Relaxed surfaces of AlCu3 (P63/mmc)

Miller indices refer to the conventional cell with roughly a = 5.2 Å, c = 4.2 Å. A slab's termination, or an adsorbate's site, needn't be the most stable one. Unless it was free, the lattice is the bulk crystal's, which may come from another functional.

A (10-10) slab (6 Al and 18 Cu atoms), relaxed in r2SCAN:
24
Lattice="4.1868 0 0 0 5.1576 0 0 0 26.0606" pbc="T T F"
Cu 3.14 1.281 7.195
Cu 3.14 3.876 7.195
Al 1.047 2.579 7.7
Cu 1.047 0 7.788
Al 3.14 0 9.321
Cu 3.14 2.579 9.372
Cu 1.047 1.313 10.049
Cu 1.047 3.844 10.049
Cu 3.14 1.299 11.543
Cu 3.14 3.859 11.543
Al 1.047 0 12.273
Cu 1.047 2.579 12.281
Cu 3.14 0 13.78
Al 3.14 2.579 13.787
Cu 1.047 1.28 14.517
Cu 1.047 3.877 14.517
Cu 3.14 1.265 16.011
Cu 3.14 3.892 16.011
Cu 1.047 0 16.688
Al 1.047 2.579 16.739
Cu 3.14 2.579 18.273
Al 3.14 0 18.36
Cu 1.047 1.298 18.866
Cu 1.047 3.86 18.866

A (0001) slab (6 Al and 18 Cu atoms), relaxed in r2SCAN:
24
Lattice="5.1576 0 0 -2.5788 4.4666 0 0 0 24.607" pbc="T T F"
Al 2.579 1.489 6.993
Cu 0 1.495 7.097
Cu -1.284 3.719 7.097
Cu 1.284 3.719 7.097
Cu 1.285 0.742 9.165
Cu 3.873 0.742 9.165
Al 0 2.978 9.184
Cu 2.579 2.983 9.165
Cu 0 1.475 11.253
Al 2.579 1.489 11.262
Cu -1.302 3.729 11.253
Cu 1.302 3.729 11.253
Al 0 2.978 13.345
Cu 1.277 0.737 13.354
Cu 3.88 0.737 13.354
Cu 2.579 2.992 13.354
Cu 0 1.483 15.442
Al 2.579 1.489 15.423
Cu -1.294 3.725 15.442
Cu 1.294 3.725 15.442
Cu 1.294 0.747 17.51
Cu 3.863 0.747 17.51
Cu 2.579 2.972 17.51
Al 0 2.978 17.614

A (20-21) slab (12 Al and 36 Cu atoms), relaxed in r2SCAN:
48
Lattice="5.1576 0 0 2.5788 9.4904 0 0 0 24.3379" pbc="T T F"
Al 2.581 0.295 7.101
Cu 5.16 0.267 7.149
Cu 3.877 5.011 7.181
Cu 6.441 5.011 7.181
Cu 1.285 2.435 7.413
Cu 3.874 2.435 7.412
Al 2.58 7.182 7.351
Cu 5.158 7.182 7.446
Al 2.579 3.895 9.029
Cu 5.158 3.917 9.036
Cu 3.881 8.664 9.05
Cu 6.438 8.664 9.05
Al 5.157 1.39 9.382
Cu 3.871 6.135 9.414
Cu 6.443 6.135 9.413
Cu 2.579 1.352 9.463
Cu 1.295 2.872 11.027
Cu 3.862 2.872 11.027
Al 2.579 7.623 11.022
Cu 5.158 7.623 11.01
Al 5.158 5.063 11.345
Cu 1.293 0.317 11.357
Cu 3.864 0.317 11.357
Cu 2.58 5.049 11.366
Cu 2.578 1.829 12.972
Al 5.157 1.815 12.993
Cu 3.864 6.561 12.981
Cu 6.451 6.561 12.981
Cu 1.296 4.006 13.311
Cu 3.863 4.006 13.311
Cu 2.579 8.745 13.328
Al 5.158 8.745 13.316
Cu 1.287 0.743 14.924
Cu 3.872 0.743 14.925
Cu 2.579 5.526 14.875
Al 5.158 5.488 14.956
Al 2.578 2.983 15.309
Cu 5.157 2.961 15.302
Cu 3.855 7.705 15.288
Cu 6.456 7.705 15.288
Cu 1.284 4.443 16.925
Cu 3.872 4.443 16.925
Cu 2.578 9.187 16.892
Al 5.157 9.186 16.987
Cu 1.28 1.867 17.157
Cu 3.874 1.867 17.157
Al 2.576 6.583 17.236
Cu 5.155 6.611 17.189

A (30-31) slab (16 Al and 48 Cu atoms), relaxed in r2SCAN:
64
Lattice="5.1576 0 0 2.5788 13.331 0 0 0 24.6792" pbc="T T F"
Al 2.575 0.537 7.099
Cu 5.154 0.517 7.156
Cu 1.28 2.67 7.195
Cu 3.874 2.67 7.195
Al 2.579 11.351 7.728
Cu 5.159 11.368 7.823
Cu 3.876 9.184 7.87
Cu 6.438 9.183 7.871
Al 2.58 4.497 8.361
Cu 5.158 4.478 8.439
Cu 3.872 6.682 8.479
Cu 6.448 6.68 8.48
Al 5.158 2 9.228
Cu 3.882 13.08 9.194
Cu 6.431 13.08 9.194
Cu 2.579 1.983 9.299
Al 2.579 8.366 9.863
Cu 5.158 8.378 9.868
Cu 3.874 10.633 9.916
Cu 6.443 10.633 9.916
Al 5.158 5.912 10.548
Cu 1.305 3.717 10.604
Cu 3.853 3.717 10.604
Cu 2.58 5.888 10.612
Cu 1.297 1.22 11.304
Cu 3.862 1.22 11.305
Al 2.578 12.336 11.29
Cu 5.156 12.329 11.285
Cu 3.86 7.615 11.978
Cu 6.453 7.615 11.979
Cu 2.579 9.832 12
Al 5.157 9.835 11.988
Cu 2.579 2.954 12.679
Al 5.158 2.951 12.691
Cu 1.297 5.171 12.701
Cu 3.862 5.171 12.7
Al 2.579 0.45 13.389
Cu 5.159 0.457 13.395
Cu 3.861 11.566 13.375
Cu 6.454 11.567 13.375
Cu 2.578 6.898 14.067
Al 5.157 6.874 14.131
Cu 3.852 9.069 14.075
Cu 6.462 9.069 14.075
Cu 1.283 2.154 14.763
Cu 3.872 2.154 14.763
Al 2.579 4.42 14.816
Cu 5.157 4.408 14.812
Cu 2.578 10.803 15.381
Al 5.158 10.786 15.451
Cu 3.855 13.037 15.485
Cu 6.463 13.037 15.485
Cu 1.285 6.105 16.2
Cu 3.867 6.107 16.2
Cu 5.158 8.308 16.24
Al 2.577 8.289 16.318
Cu 1.282 3.602 16.809
Cu 3.877 3.603 16.808
Cu 5.156 1.418 16.856
Al 2.579 1.435 16.951
Cu 3.877 10.116 17.484
Cu 6.441 10.116 17.484
Cu 5.161 12.27 17.523
Al 2.583 12.249 17.581
